Relaxed structures from a DFT study of these cases:
- the reaction O-H* + MoO2Cl2 → O-MoO2Cl* + HCl at a full inhibitor layer of (dimethylamino)trimethylsilane (bound by SiMe3(NMe2) + H* → SiC3H9* + C2H7N; 3.9 per nm²), less one molecule per cell, on amorphous Ta2O5 with 4.7 OH per nm²
- MoO2Cl2 adsorbed on a full inhibitor layer of (dimethylamino)trimethylsilane (bound by SiMe3(NMe2) + H* → SiC3H9* + C2H7N; 3.9 per nm²), less one molecule per cell, on amorphous Ta2O5 with 4.7 OH per nm²
- the reaction O-[C3H9Si]* + MoO2Cl2 → O-MoOCl2(O[C3H9Si])* at a full inhibitor layer of (dimethylamino)trimethylsilane (bound by SiMe3(NMe2) + H* → SiC3H9* + C2H7N; 3.9 per nm²), less one molecule per cell, on amorphous Ta2O5 with 4.7 OH per nm²
- the reaction O-[C3H9Si]* + MoO2Cl2 → O-MoOCl2(O[C3H9Si])* at a full inhibitor layer of (dimethylamino)trimethylsilane (bound by SiMe3(NMe2) + H* → SiC3H9* + C2H7N; 3.9 per nm²) on amorphous Ta2O5 with 4.7 OH per nm²
- MoO2Cl2 adsorbed on a full inhibitor layer of (dimethylamino)trimethylsilane (bound by SiMe3(NMe2) + H* → SiC3H9* + C2H7N; 3.9 per nm²) on amorphous Ta2O5 with 4.7 OH per nm²
- the reaction O-H* + MoO2Cl2 → O-MoO2Cl* + HCl at a full inhibitor layer of (dimethylamino)trimethylsilane (bound by SiMe3(NMe2) + H* → SiC3H9* + C2H7N; 3.9 per nm²) on amorphous Ta2O5 with 4.7 OH per nm²

They can include metastable forms and reference structures, such as a clean host or a free molecule. Learned potentials proposed many of the starting structures, and made any amorphous part.

A slab (C12H44O66Si4Ta24), relaxed in r2SCAN+rVV10 with the first 49 atoms held:
150
Lattice="11.1278 0 0 -0.443 11.4116 0 0 0 27.5" pbc="T T F"
H 3.724 9.519 6
H 2.882 7.387 6.176
O 2.842 9.295 6.318
O 2.924 6.495 6.567
H 0.595 9.244 6.573
H 1.854 0.684 7.546
O 0.745 9.534 7.479
H 6.773 5.905 7.679
O 9.882 7.999 7.74
O 7.698 6.181 7.752
O 4.599 10.291 7.785
O 2.536 0.328 8.125
O 4.84 5.154 8.054
Ta 2.679 9.712 8.248
Ta 3.183 6.081 8.387
O 7.596 0.341 8.471
O 9.711 10.951 8.577
H 5.228 4.593 8.747
O 1.61 5.16 8.701
O 10.525 2.332 8.774
O 10.202 5.142 8.752
Ta 9.133 6.652 8.841
O 3.209 7.957 8.753
Ta 5.841 0.005 9.033
O 1.934 2.64 8.963
Ta 10.502 9.309 9.037
O 4.866 1.625 9.154
Ta 9.224 1.087 9.33
Ta 0.371 3.85 9.551
O 7.918 2.576 9.663
O 1.227 9.525 9.707
Ta 3.028 1.444 9.814
O 8.508 8.423 9.819
O 3.427 10.754 9.916
O -0.254 7.551 10.129
O 3.652 5.793 10.381
O 8.093 5.995 10.474
O 5.946 4.169 10.618
O 5.814 10.594 10.649
Ta 7.89 4.029 10.814
O 9.86 3.814 10.904
O 9.649 0.663 11.041
O 5.704 8.032 10.97
O 10.435 9.963 11.014
O 1.763 1.004 11.234
O 3.557 2.826 11.165
O 1.224 3.877 11.188
Ta 7.494 7.897 11.373
O 2.809 8.551 11.393
Ta 4.319 4.607 11.549
Ta 0.812 8.415 11.559
Ta 4.374 9.518 11.615
Ta -0.197 11.403 12.199
O 1.255 6.779 12.453
O 7.726 9.405 12.45
O 3.765 11.216 12.503
O -0.06 2.029 12.561
O 7.997 3.498 12.588
Ta 1.934 2.732 12.712
O 10.222 8.095 12.743
O 1.003 9.983 12.717
O 2.904 4.629 12.94
O 5.358 5.517 12.888
Ta 10.018 3.583 12.993
O 9.924 5.429 12.987
O 7.678 6.83 13.008
O 4.814 9.027 13.371
O 3.56 2.319 13.675
O 9.721 11.096 13.67
O 1.629 0.882 13.753
O 0.756 3.929 13.809
Ta 3.487 0.407 14.071
Ta 1.744 5.821 14.078
Ta 9.643 7.002 14.089
O 6.723 11.31 14.147
Ta 8.221 10.155 14.157
Ta 6.462 5.961 14.324
O 2.941 7.254 14.446
O 9.408 3.213 14.798
O 0.125 6.6 14.957
O 8.639 8.473 14.961
O 2.928 10.12 15.015
O 8.303 5.704 15.167
Ta 4.034 8.58 15.18
O 6.265 4.296 15.273
O 5.579 7.205 15.279
O 4.893 0.824 15.4
O 2.355 5.01 15.7
H 0.137 11.126 15.757
Ta 7.998 3.816 15.902
Ta 6.6 0.349 15.961
H 1.539 2.026 16.027
H -0.165 9.41 16.028
O 5.62 9.738 16.038
O 8.171 10.897 16.096
O 7.36 2.059 16.244
H 3.27 2.049 16.474
C -0.165 10.392 16.506
C 2.263 2.332 16.787
H 5.892 9.329 16.869
H 10.885 4.109 16.978
O 3.59 8.264 17.018
Si 2.164 4.165 17.09
H 10.256 1.848 17.271
H 0.604 10.373 17.279
Si 9.345 10.842 17.291
H 7.41 7.09 17.447
H 2.572 11.022 17.475
H 2.032 1.785 17.705
O 8.372 4.293 17.665
C 0.453 4.536 17.704
H 4.484 4.343 17.806
H 0.247 5.604 17.755
H 5.886 6.285 17.824
O 6.489 0.053 17.898
H 0.739 7.969 17.887
C 9.948 1.131 18.037
C 3.536 4.671 18.242
C 6.841 6.605 18.246
H 8.922 8.578 18.174
H 3.58 5.756 18.344
H 6.792 0.758 18.477
H 9.03 1.505 18.494
Si 3.01 8.792 18.474
C 2.876 10.651 18.453
C 8.862 9.589 18.58
H 0.232 4.084 18.673
H 3.846 11.097 18.678
H 10.727 1.126 18.804
C 1.365 7.964 18.782
H 7.846 9.759 18.941
Si 7.824 5.201 18.962
H 6.634 7.354 19.01
H 1.506 6.926 19.087
H 3.447 4.226 19.237
H 2.152 11.005 19.193
H 6.036 3.543 19.41
H 9.903 6.504 19.359
H 9.542 9.642 19.435
H 0.819 8.472 19.582
H 5.129 8.866 19.756
C 9.259 5.849 19.947
H 4.372 7.271 19.939
C 4.176 8.342 19.862
C 6.808 4.038 20.003
H 7.445 3.27 20.45
H 9.875 5.044 20.352
H 6.306 4.567 20.817
H 8.873 6.432 20.788
H 3.733 8.669 20.808

A slab (C12H44O66Si4Ta24), relaxed in r2SCAN+rVV10 with the first 49 atoms held:
150
Lattice="11.1278 0 0 -0.443 11.4116 0 0 0 27.5" pbc="T T F"
H 3.724 9.519 6
H 2.882 7.387 6.176
O 2.842 9.295 6.318
O 2.924 6.495 6.567
H 0.595 9.244 6.573
H 1.854 0.684 7.546
O 0.745 9.534 7.479
H 6.773 5.905 7.679
O 9.882 7.999 7.74
O 7.698 6.181 7.752
O 4.599 10.291 7.785
O 2.536 0.328 8.125
O 4.84 5.154 8.054
Ta 2.679 9.712 8.248
Ta 3.183 6.081 8.387
O 7.596 0.341 8.471
O 9.711 10.951 8.577
H 5.228 4.593 8.747
O 1.61 5.16 8.701
O 10.525 2.332 8.774
O 10.202 5.142 8.752
Ta 9.133 6.652 8.841
O 3.209 7.957 8.753
Ta 5.841 0.005 9.033
O 1.934 2.64 8.963
Ta 10.502 9.309 9.037
O 4.866 1.625 9.154
Ta 9.224 1.087 9.33
Ta 0.371 3.85 9.551
O 7.918 2.576 9.663
O 1.227 9.525 9.707
Ta 3.028 1.444 9.814
O 8.508 8.423 9.819
O 3.427 10.754 9.916
O -0.254 7.551 10.129
O 3.652 5.793 10.381
O 8.093 5.995 10.474
O 5.946 4.169 10.618
O 5.814 10.594 10.649
Ta 7.89 4.029 10.814
O 9.86 3.814 10.904
O 9.649 0.663 11.041
O 5.704 8.032 10.97
O 10.435 9.963 11.014
O 1.763 1.004 11.234
O 3.557 2.826 11.165
O 1.224 3.877 11.188
Ta 7.494 7.897 11.373
O 2.809 8.551 11.393
Ta 4.312 4.603 11.552
Ta 0.808 8.412 11.573
Ta 4.365 9.52 11.569
Ta -0.221 11.395 12.223
O 7.664 9.399 12.481
O 3.782 11.188 12.513
O -0.055 2.026 12.574
O 8.001 3.527 12.596
O 1.321 6.826 12.55
Ta 1.936 2.725 12.714
O 10.226 8.068 12.715
O 1 9.975 12.721
O 5.385 5.489 12.876
Ta 10.023 3.596 12.99
O 2.919 4.642 12.973
O 9.947 5.429 13.008
O 7.704 6.827 13.011
O 4.819 8.962 13.308
O 9.67 11.022 13.64
O 1.639 0.867 13.741
O 3.565 2.306 13.668
O 0.771 3.936 13.812
O 7.284 0.203 14.104
Ta 3.5 0.393 14.074
Ta 9.643 7.034 14.107
Ta 1.76 5.818 14.155
Ta 8.105 10.192 14.183
Ta 6.514 5.888 14.305
O 2.971 7.245 14.668
O 9.421 3.167 14.8
O 0.129 6.605 14.968
O 8.697 8.512 14.978
O 3.015 10.095 15.01
Ta 4.182 8.589 15.116
O 8.347 5.694 15.173
O 6.353 4.23 15.258
O 5.623 7.109 15.275
O 4.938 0.831 15.358
O 6.124 9.656 15.467
H 0.507 0.092 15.679
O 2.263 4.964 15.805
H -0.115 9.764 15.812
Ta 6.667 0.442 15.944
H 1.217 2.134 15.945
Ta 8.088 3.814 15.945
O 8.222 11.019 16.111
H 6.478 9.156 16.216
H 2.941 1.791 16.267
C -0.113 10.694 16.384
O 7.372 2.11 16.457
C 2.023 2.226 16.672
H 1.123 8.433 16.847
Si 2.351 4 17.132
O 4.178 8.651 17.063
H 0.727 10.661 17.078
H 4.797 3.721 17.172
Si 9.417 10.953 17.281
H 1.683 6.889 17.439
H 7.527 7.164 17.49
H 1.752 1.649 17.559
H 10.18 1.985 17.591
O 8.612 4.373 17.648
C 1.512 7.925 17.729
O 5.805 11.149 17.673
H 6.079 6.203 17.757
H 5.336 10.312 17.785
C 4.054 4.118 17.868
H 0.098 4.695 17.905
H 9.142 8.589 17.915
H 2.752 11.138 17.883
H 4.315 5.152 18.095
C 9.877 1.148 18.224
C 6.971 6.6 18.244
Si 3.084 8.716 18.31
C 1.057 4.491 18.385
C 9.058 9.542 18.441
H 0.735 7.944 18.498
H 8.9 1.383 18.653
H 4.107 3.543 18.797
C 2.835 10.511 18.773
H 8.056 9.617 18.87
H 10.6 1.083 19.043
Si 8.048 5.263 18.958
H 1.333 5.372 18.966
H 6.642 7.302 19.013
H 0.904 3.666 19.087
H 10.104 6.616 19.209
H 9.777 9.531 19.264
H 1.92 10.633 19.36
H 3.664 10.901 19.368
H 6.378 3.514 19.464
H 4.011 6.77 19.575
C 3.78 7.815 19.79
C 9.488 6.001 19.867
C 7.12 4.071 20.04
H 4.691 8.296 20.155
H 10.127 5.236 20.309
H 7.805 3.35 20.494
H 3.053 7.832 20.608
H 9.116 6.642 20.671
H 6.597 4.591 20.846

A slab (C12Cl2H44MoO68Si4Ta24), relaxed in r2SCAN+rVV10 with the first 49 atoms held:
155
Lattice="11.1278 0 0 -0.443 11.4116 0 0 0 30" pbc="T T F"
H 3.724 9.519 6
H 2.882 7.387 6.176
O 2.842 9.295 6.318
O 2.924 6.495 6.567
H 0.595 9.244 6.573
H 1.854 0.684 7.546
O 0.745 9.534 7.479
H 6.773 5.905 7.679
O 9.882 7.999 7.74
O 7.698 6.181 7.752
O 4.599 10.291 7.785
O 2.536 0.328 8.125
O 4.84 5.154 8.054
Ta 2.679 9.712 8.248
Ta 3.183 6.081 8.387
O 7.596 0.341 8.471
O 9.711 10.951 8.577
H 5.228 4.593 8.747
O 1.61 5.16 8.701
O 10.525 2.332 8.774
O 10.202 5.142 8.752
Ta 9.133 6.652 8.841
O 3.209 7.957 8.753
Ta 5.841 0.005 9.033
O 1.934 2.64 8.963
Ta 10.502 9.309 9.037
O 4.866 1.625 9.154
Ta 9.224 1.087 9.33
Ta 0.371 3.85 9.551
O 7.918 2.576 9.663
O 1.227 9.525 9.707
Ta 3.028 1.444 9.814
O 8.508 8.423 9.819
O 3.427 10.754 9.916
O -0.254 7.551 10.129
O 3.652 5.793 10.381
O 8.093 5.995 10.474
O 5.946 4.169 10.618
O 5.814 10.594 10.649
Ta 7.89 4.029 10.814
O 9.86 3.814 10.904
O 9.649 0.663 11.041
O 5.704 8.032 10.97
O 10.435 9.963 11.014
O 1.763 1.004 11.234
O 3.557 2.826 11.165
O 1.224 3.877 11.188
Ta 7.494 7.897 11.373
O 2.809 8.551 11.393
Ta 4.318 4.61 11.552
Ta 0.81 8.399 11.569
Ta 4.373 9.514 11.61
Ta -0.202 11.402 12.193
O 1.266 6.783 12.491
O 7.701 9.405 12.471
O 3.744 11.198 12.514
O -0.064 2.03 12.556
O 7.997 3.505 12.592
Ta 1.934 2.725 12.705
O 10.211 8.091 12.726
O 0.994 9.976 12.723
O 5.364 5.532 12.876
Ta 10.017 3.585 12.999
O 2.918 4.615 12.968
O 9.941 5.43 12.991
O 7.696 6.828 12.998
O 4.822 9.015 13.359
O 1.607 0.865 13.733
O 3.553 2.283 13.675
O 9.687 11.095 13.652
O 0.764 3.921 13.804
Ta 3.447 0.372 14.075
Ta 1.742 5.798 14.121
Ta 9.648 7.007 14.088
O 6.708 11.36 14.149
Ta 8.201 10.163 14.166
Ta 6.484 5.956 14.309
O 2.992 7.187 14.471
O 9.422 3.225 14.807
O 0.128 6.622 14.956
O 8.656 8.493 14.961
O 2.945 10.088 15.031
O 8.319 5.712 15.156
Ta 4.068 8.551 15.177
O 6.289 4.297 15.25
O 5.638 7.221 15.27
O 4.877 0.809 15.409
H 0.466 0.066 15.608
O 2.219 4.982 15.792
H -0.123 9.737 15.771
Ta 6.588 0.369 15.937
H 1.249 2.098 15.93
Ta 8.013 3.831 15.919
O 5.647 9.742 16.025
O 8.134 10.912 16.125
H 2.994 1.805 16.198
O 7.349 2.072 16.221
C -0.15 10.677 16.325
C 2.076 2.21 16.63
H 6.005 9.258 16.78
O 3.66 8.185 16.993
H 0.693 10.675 17.019
H 4.805 3.557 17.136
Si 2.38 3.99 17.098
H 10.235 1.998 17.183
H 0.569 8.457 17.21
Si 9.397 10.985 17.245
H 7.591 7.263 17.437
H 1.85 1.625 17.524
H 0.996 6.787 17.511
O 8.383 4.355 17.659
C 4.112 4.135 17.751
H 4.447 5.174 17.753
H 6.048 6.5 17.829
O 6.378 0.187 17.944
C 1.02 7.787 17.938
C 9.917 1.291 17.953
H 0.123 4.466 18.018
H 3.007 10.805 18.014
H 9.236 8.694 18.136
C 7.016 6.791 18.24
H 8.978 1.637 18.383
C 1.133 4.379 18.427
Si 2.735 8.347 18.355
C 9.107 9.694 18.552
H 10.666 1.321 18.75
H 4.154 3.758 18.775
H 0.404 7.807 18.839
C 2.693 10.157 18.838
H 1.346 5.284 18.993
Si 7.952 5.35 18.965
H 6.84 7.535 19.021
H 8.115 9.742 19.004
H 1.122 3.544 19.135
H 10.172 6.401 19.079
H 1.69 10.469 19.14
H 9.833 9.812 19.362
H 3.534 6.288 19.518
H 6.058 3.911 19.627
C 3.481 7.355 19.74
H 3.342 10.332 19.696
Mo 6.328 0.215 19.757
C 9.505 5.917 19.79
H 4.49 7.703 19.971
C 6.939 4.32 20.119
H 10.045 5.087 20.249
O 7.778 0.844 20.335
O 5.769 10.025 20.34
H 7.53 3.491 20.515
Cl 4.65 1.485 20.591
H 9.251 6.639 20.57
H 2.882 7.475 20.648
H 6.601 4.929 20.961
H 6.486 8.796 21.385
Cl 7.004 7.827 22.09

A slab (C12ClH43MoO68Si4Ta24), relaxed in r2SCAN+rVV10 with the first 49 atoms held:
153
Lattice="11.1278 0 0 -0.443 11.4116 0 0 0 30" pbc="T T F"
H 3.724 9.519 6
H 2.882 7.387 6.176
O 2.842 9.295 6.318
O 2.924 6.495 6.567
H 0.595 9.244 6.573
H 1.854 0.684 7.546
O 0.745 9.534 7.479
H 6.773 5.905 7.679
O 9.882 7.999 7.74
O 7.698 6.181 7.752
O 4.599 10.291 7.785
O 2.536 0.328 8.125
O 4.84 5.154 8.054
Ta 2.679 9.712 8.248
Ta 3.183 6.081 8.387
O 7.596 0.341 8.471
O 9.711 10.951 8.577
H 5.228 4.593 8.747
O 1.61 5.16 8.701
O 10.525 2.332 8.774
O 10.202 5.142 8.752
Ta 9.133 6.652 8.841
O 3.209 7.957 8.753
Ta 5.841 0.005 9.033
O 1.934 2.64 8.963
Ta 10.502 9.309 9.037
O 4.866 1.625 9.154
Ta 9.224 1.087 9.33
Ta 0.371 3.85 9.551
O 7.918 2.576 9.663
O 1.227 9.525 9.707
Ta 3.028 1.444 9.814
O 8.508 8.423 9.819
O 3.427 10.754 9.916
O -0.254 7.551 10.129
O 3.652 5.793 10.381
O 8.093 5.995 10.474
O 5.946 4.169 10.618
O 5.814 10.594 10.649
Ta 7.89 4.029 10.814
O 9.86 3.814 10.904
O 9.649 0.663 11.041
O 5.704 8.032 10.97
O 10.435 9.963 11.014
O 1.763 1.004 11.234
O 3.557 2.826 11.165
O 1.224 3.877 11.188
Ta 7.494 7.897 11.373
O 2.809 8.551 11.393
Ta 4.315 4.607 11.551
Ta 0.809 8.399 11.57
Ta 4.373 9.514 11.606
Ta -0.198 11.402 12.191
O 1.265 6.787 12.497
O 7.702 9.404 12.468
O 3.751 11.199 12.515
O -0.065 2.03 12.564
O 7.995 3.504 12.592
Ta 1.933 2.729 12.709
O 10.21 8.088 12.727
O 0.994 9.975 12.723
O 5.365 5.522 12.874
Ta 10.01 3.583 13.008
O 2.916 4.621 12.971
O 9.937 5.426 12.998
O 7.695 6.828 13.001
O 4.825 9.014 13.354
O 9.695 11.091 13.649
O 1.618 0.87 13.735
O 3.561 2.292 13.671
O 0.763 3.921 13.811
Ta 3.463 0.383 14.077
Ta 1.74 5.802 14.128
Ta 9.642 7.009 14.092
O 6.731 11.382 14.14
Ta 8.204 10.167 14.163
Ta 6.486 5.944 14.305
O 2.979 7.202 14.488
O 9.408 3.23 14.817
O 0.123 6.622 14.959
O 8.658 8.495 14.965
O 2.959 10.097 15.034
O 6.292 4.279 15.245
O 8.314 5.713 15.168
Ta 4.078 8.558 15.169
O 5.625 7.198 15.261
O 4.899 0.81 15.404
H 0.517 0.067 15.574
H -0.112 9.743 15.743
O 2.217 4.997 15.8
Ta 6.611 0.371 15.937
Ta 8.005 3.835 15.941
H 1.356 2.081 15.969
O 5.703 9.727 15.965
O 8.17 10.939 16.107
H 3.124 1.911 16.192
O 7.35 2.077 16.275
C -0.115 10.685 16.294
C 2.19 2.238 16.651
H 6.026 9.265 16.749
H 10.294 2.049 17.024
O 3.71 8.223 17.006
H 0.726 10.668 16.989
Si 2.385 4.03 17.125
H 0.655 8.441 17.073
H 4.83 3.82 17.175
Si 9.443 11.049 17.209
H 7.61 7.349 17.359
H 2.028 1.631 17.544
H 1.048 6.822 17.598
O 8.323 4.401 17.685
C 10.015 1.379 17.843
C 4.083 4.269 17.834
H 6.048 6.628 17.762
O 6.429 0.075 17.917
C 1.055 7.866 17.905
H 2.967 10.889 17.887
H 0.079 4.429 17.973
H 4.322 5.327 17.952
C 7.022 6.907 18.169
H 9.208 8.809 18.214
H 9.115 1.753 18.325
Si 2.759 8.446 18.341
C 1.079 4.378 18.411
H 10.82 1.426 18.582
C 9.141 9.833 18.584
H 4.148 3.784 18.81
H 0.384 7.992 18.757
C 2.732 10.271 18.758
Si 7.916 5.461 18.939
H 6.86 7.675 18.931
H 1.246 5.292 18.978
H 10.155 6.491 19.02
H 1.079 3.548 19.124
H 8.163 9.955 19.055
H 1.749 10.576 19.128
H 9.895 9.956 19.366
H 3.441 10.506 19.553
Mo 6.334 0.543 19.681
H 6.039 4.027 19.709
C 9.483 6.031 19.742
H 3.294 6.407 19.671
C 3.451 7.481 19.777
H 4.522 7.656 19.893
O 5.012 1.559 19.952
O 7.719 1.408 20.11
C 6.868 4.562 20.171
H 10.014 5.205 20.219
H 9.249 6.775 20.509
H 7.463 3.839 20.731
H 2.967 7.799 20.705
H 6.444 5.278 20.882
Cl 5.799 10.117 21.025

A slab (C12Cl2H44MoO68Si4Ta24), relaxed in r2SCAN+rVV10 with the first 49 atoms held:
155
Lattice="11.1278 0 0 -0.443 11.4116 0 0 0 30" pbc="T T F"
H 3.724 9.519 6
H 2.882 7.387 6.176
O 2.842 9.295 6.318
O 2.924 6.495 6.567
H 0.595 9.244 6.573
H 1.854 0.684 7.546
O 0.745 9.534 7.479
H 6.773 5.905 7.679
O 9.882 7.999 7.74
O 7.698 6.181 7.752
O 4.599 10.291 7.785
O 2.536 0.328 8.125
O 4.84 5.154 8.054
Ta 2.679 9.712 8.248
Ta 3.183 6.081 8.387
O 7.596 0.341 8.471
O 9.711 10.951 8.577
H 5.228 4.593 8.747
O 1.61 5.16 8.701
O 10.525 2.332 8.774
O 10.202 5.142 8.752
Ta 9.133 6.652 8.841
O 3.209 7.957 8.753
Ta 5.841 0.005 9.033
O 1.934 2.64 8.963
Ta 10.502 9.309 9.037
O 4.866 1.625 9.154
Ta 9.224 1.087 9.33
Ta 0.371 3.85 9.551
O 7.918 2.576 9.663
O 1.227 9.525 9.707
Ta 3.028 1.444 9.814
O 8.508 8.423 9.819
O 3.427 10.754 9.916
O -0.254 7.551 10.129
O 3.652 5.793 10.381
O 8.093 5.995 10.474
O 5.946 4.169 10.618
O 5.814 10.594 10.649
Ta 7.89 4.029 10.814
O 9.86 3.814 10.904
O 9.649 0.663 11.041
O 5.704 8.032 10.97
O 10.435 9.963 11.014
O 1.763 1.004 11.234
O 3.557 2.826 11.165
O 1.224 3.877 11.188
Ta 7.494 7.897 11.373
O 2.809 8.551 11.393
Ta 4.321 4.613 11.557
Ta 0.812 8.399 11.569
Ta 4.374 9.513 11.62
Ta -0.207 11.403 12.196
O -0.067 2.029 12.541
O 1.269 6.783 12.494
O 7.703 9.402 12.47
O 3.737 11.197 12.507
O 7.998 3.502 12.588
Ta 1.931 2.722 12.702
O 10.214 8.09 12.725
O 0.991 9.976 12.725
O 5.362 5.533 12.891
Ta 10.025 3.584 12.984
O 2.919 4.612 12.968
O 9.939 5.431 12.975
O 7.693 6.827 12.999
O 4.815 9.022 13.376
O 9.669 11.108 13.647
O 1.585 0.862 13.728
O 3.533 2.276 13.673
O 0.759 3.922 13.799
Ta 3.421 0.356 14.066
Ta 1.755 5.798 14.122
Ta 9.654 6.995 14.081
Ta 8.202 10.147 14.173
O 6.637 11.265 14.159
Ta 6.483 5.975 14.324
O 3.007 7.181 14.466
O 9.419 3.183 14.782
O 0.132 6.612 14.948
O 8.662 8.484 14.953
O 2.931 10.083 15.026
O 8.326 5.695 15.146
Ta 4.064 8.55 15.206
O 6.283 4.32 15.268
O 5.668 7.274 15.279
O 4.844 0.837 15.379
H 0.404 0.092 15.64
H -0.123 9.751 15.712
O 2.219 4.973 15.797
Ta 6.534 0.342 15.918
H 1.059 2.138 15.879
Ta 8.021 3.798 15.886
O 8.091 10.892 16.118
H 2.768 1.701 16.159
O 7.316 2.056 16.197
O 5.499 9.823 16.221
C -0.188 10.662 16.312
C 1.888 2.189 16.583
H 4.726 3.442 16.895
O 3.573 8.137 16.982
H 0.654 10.649 17.007
Si 2.337 3.931 17.071
H 5.619 9.475 17.134
H 0.512 8.374 17.185
Si 9.348 10.836 17.254
H 0.928 6.687 17.421
H 1.614 1.625 17.477
H 10.131 1.856 17.505
O 8.503 4.253 17.618
H 7.496 7.101 17.63
C 4.093 3.881 17.67
H 9.316 8.454 17.802
H 4.486 4.868 17.913
H 6.025 6.168 17.883
C 0.948 7.668 17.889
O 6.256 0.453 18.022
H 0.128 4.44 18.064
C 9.802 1.048 18.163
H 6.178 1.394 18.235
H 2.994 10.7 18.186
C 1.148 4.35 18.446
C 6.948 6.503 18.361
Si 2.65 8.228 18.353
C 9.079 9.366 18.351
H 8.826 1.309 18.572
H 4.143 3.256 18.566
H 8.053 9.291 18.705
H 0.317 7.653 18.779
O 5.728 9.462 18.854
C 2.542 10.014 18.909
H 10.504 0.999 19.001
Si 7.982 5.098 18.99
H 1.38 5.255 19.004
H 1.502 10.323 19.04
H 1.157 3.514 19.152
H 6.665 7.172 19.176
H 9.733 9.416 19.225
H 10.096 6.33 19.306
H 3.482 6.131 19.413
H 6.142 3.529 19.468
C 3.404 7.182 19.694
C 9.455 5.707 19.929
H 4.402 7.541 19.95
H 3.016 10.163 19.881
Mo 5.748 10.816 19.904
C 7.023 3.883 20.004
H 7.633 3.017 20.274
H 10.057 4.888 20.324
O 7.344 11.166 20.279
Cl 4.804 1.24 20.377
H 2.793 7.24 20.599
H 9.111 6.315 20.77
H 6.667 4.336 20.933
Cl 5.045 9.795 21.828

A slab (C12H44O66Si4Ta24), relaxed in r2SCAN+rVV10 with the first 49 atoms held:
150
Lattice="11.1278 0 0 -0.443 11.4116 0 0 0 27.5" pbc="T T F"
H 3.724 9.519 6
H 2.882 7.387 6.176
O 2.842 9.295 6.318
O 2.924 6.495 6.567
H 0.595 9.244 6.573
H 1.854 0.684 7.546
O 0.745 9.534 7.479
H 6.773 5.905 7.679
O 9.882 7.999 7.74
O 7.698 6.181 7.752
O 4.599 10.291 7.785
O 2.536 0.328 8.125
O 4.84 5.154 8.054
Ta 2.679 9.712 8.248
Ta 3.183 6.081 8.387
O 7.596 0.341 8.471
O 9.711 10.951 8.577
H 5.228 4.593 8.747
O 1.61 5.16 8.701
O 10.525 2.332 8.774
O 10.202 5.142 8.752
Ta 9.133 6.652 8.841
O 3.209 7.957 8.753
Ta 5.841 0.005 9.033
O 1.934 2.64 8.963
Ta 10.502 9.309 9.037
O 4.866 1.625 9.154
Ta 9.224 1.087 9.33
Ta 0.371 3.85 9.551
O 7.918 2.576 9.663
O 1.227 9.525 9.707
Ta 3.028 1.444 9.814
O 8.508 8.423 9.819
O 3.427 10.754 9.916
O -0.254 7.551 10.129
O 3.652 5.793 10.381
O 8.093 5.995 10.474
O 5.946 4.169 10.618
O 5.814 10.594 10.649
Ta 7.89 4.029 10.814
O 9.86 3.814 10.904
O 9.649 0.663 11.041
O 5.704 8.032 10.97
O 10.435 9.963 11.014
O 1.763 1.004 11.234
O 3.557 2.826 11.165
O 1.224 3.877 11.188
Ta 7.494 7.897 11.373
O 2.809 8.551 11.393
Ta 4.318 4.611 11.554
Ta 0.813 8.413 11.562
Ta 4.377 9.511 11.614
Ta -0.199 11.405 12.199
O 7.73 9.406 12.449
O -0.059 2.028 12.55
O 1.262 6.791 12.485
O 3.755 11.199 12.496
O 8 3.5 12.587
Ta 1.938 2.727 12.709
O 10.218 8.102 12.735
O 1.011 9.987 12.711
O 5.349 5.543 12.883
Ta 10.027 3.587 12.978
O 2.91 4.62 12.964
O 9.93 5.434 12.978
O 7.676 6.826 13.002
O 4.817 9.01 13.372
O 3.561 2.293 13.66
O 9.741 11.085 13.689
O 1.612 0.88 13.756
O 0.758 3.925 13.805
Ta 3.463 0.379 14.059
Ta 1.727 5.809 14.107
Ta 9.634 7.006 14.077
O 6.754 11.337 14.121
Ta 8.227 10.157 14.154
Ta 6.46 5.964 14.326
O 2.969 7.205 14.48
O 9.415 3.2 14.776
O 8.614 8.462 14.946
O 0.111 6.615 14.955
O 2.917 10.092 15.004
O 6.269 4.284 15.233
O 8.303 5.695 15.157
Ta 4.04 8.564 15.183
O 5.597 7.193 15.322
O 4.894 0.796 15.353
O 2.227 5.026 15.779
Ta 6.596 0.351 15.932
Ta 8.007 3.802 15.87
H 0.137 10.513 15.894
O 5.636 9.738 16.004
H 1.601 2.081 16.055
O 8.149 10.874 16.112
O 7.359 2.056 16.221
H 3.374 2.065 16.284
H 10.641 8.963 16.474
C 2.42 2.332 16.735
C -0.317 10.003 16.749
H 5.952 9.315 16.811
H 10.453 1.763 16.874
O 3.625 8.299 17.033
Si 2.411 4.144 17.147
H 4.853 4.4 17.31
H 8.995 7.386 17.314
Si 9.281 10.864 17.349
H 10.459 6.413 17.429
H 2.271 10.922 17.409
H 2.3 1.74 17.644
O 8.423 4.268 17.623
H 0.414 10.006 17.559
C 10.135 1.22 17.769
O 6.43 0.109 17.87
H 0.049 4.065 17.853
C 4.008 4.645 17.959
C 9.619 6.807 18.001
H 4.029 5.723 18.135
H 9.294 1.758 18.211
H 6.429 6.583 18.25
C 0.984 4.392 18.315
C 2.805 10.729 18.337
H 3.716 11.329 18.325
H 6.73 0.824 18.437
H 1.059 7.775 18.403
H 10.964 1.254 18.483
Si 3.236 8.927 18.515
H 8.057 9.092 18.609
H 0.862 5.415 18.664
Si 8.583 5.477 18.772
H 10.008 7.495 18.753
H 4.149 4.133 18.915
C 8.583 10.015 18.86
C 6.908 6.175 19.145
H 1.152 3.756 19.191
C 1.806 7.937 19.181
H 2.18 11.066 19.169
H 5.576 9.241 19.313
H 7.886 10.656 19.399
H 2.144 6.96 19.533
H 9.4 9.751 19.539
H 6.229 5.441 19.58
C 4.666 8.777 19.699
H 7.018 6.995 19.86
H 4.878 7.74 19.958
H 1.321 8.445 20.02
H 10.205 4.157 20.12
C 9.267 4.676 20.305
H 4.406 9.307 20.622
H 8.545 3.953 20.693
H 9.439 5.422 21.085
